Relaxed point defects in AlGeTe (R-3m)

Each is one defect in a periodic cell, named by the atoms that it adds and removes. Nearby atoms may have rearranged, and its site needn't be the most stable one. Unless it was free, the lattice is the bulk crystal's, which may come from another functional.

One Te vacancy (Al20Ge20Te19), relaxed in r2SCAN+rVV10:
59
Lattice="10.1451 -3.5144 0 -4.058 2.3429 -11.8431 16.2322 9.3716 -11.8431" pbc="T T T"
Ge 14.154 10.572 -23.297
Al 16.267 7.063 -20.789
Al 20.665 7.282 -20.832
Al 13.908 10.716 -20.843
Te 18.397 8.194 -19.597
Te 14.184 8.325 -19.592
Te 10.239 8.367 -19.606
Te 12.171 2.346 -15.958
Te 18.264 5.841 -15.973
Te 14.18 5.853 -15.966
Te 16.23 9.371 -15.989
Te 6.085 5.84 -15.915
Te 10.162 5.874 -15.926
Te 22.286 5.862 -15.949
Al 6.085 3.48 -14.676
Al 10.149 3.52 -14.69
Al 14.195 3.515 -14.683
Al 8.119 7.027 -14.678
Al 12.192 7.047 -14.657
Al 16.227 7.02 -14.742
Al 20.258 7.035 -14.674
Ge 8.118 0.012 -12.302
Ge 2.021 3.514 -12.257
Ge 16.222 7.022 -12.299
Ge 6.081 3.483 -12.209
Ge 10.152 3.519 -12.236
Ge 14.206 3.513 -12.229
Ge 18.261 3.508 -12.225
Ge 12.194 7.048 -12.19
Ge 20.264 7.037 -12.209
Ge 6.073 1.119 -11.437
Ge 2.02 1.175 -11.431
Ge 10.141 1.173 -11.43
Ge 4.051 4.675 -11.419
Ge 8.114 4.672 -11.413
Ge 12.183 4.694 -11.4
Ge 16.236 4.694 -11.422
Ge 20.286 4.69 -11.399
Ge 14.242 8.236 -11.431
Al 6.034 0.745 -8.991
Al 14.221 1.115 -8.966
Al 1.965 1.16 -8.977
Al 10.135 1.182 -8.975
Al 8.076 4.618 -8.96
Al 16.254 4.705 -8.97
Al 12.222 4.758 -8.946
Te 4.084 2.219 -7.762
Te 8.004 2.198 -7.767
Te -0.131 2.342 -7.758
Te 16.225 2.343 -7.714
Te 12.194 2.354 -7.725
Te 10.118 5.848 -7.71
Te 4.072 -0.018 -4.138
Te 8.114 0.012 -4.147
Te 12.18 0.02 -4.135
Al 8.103 -2.332 -2.903
Al 2.039 1.179 -2.908
Al 6.087 1.169 -2.865
Ge 8.097 -2.337 -0.462
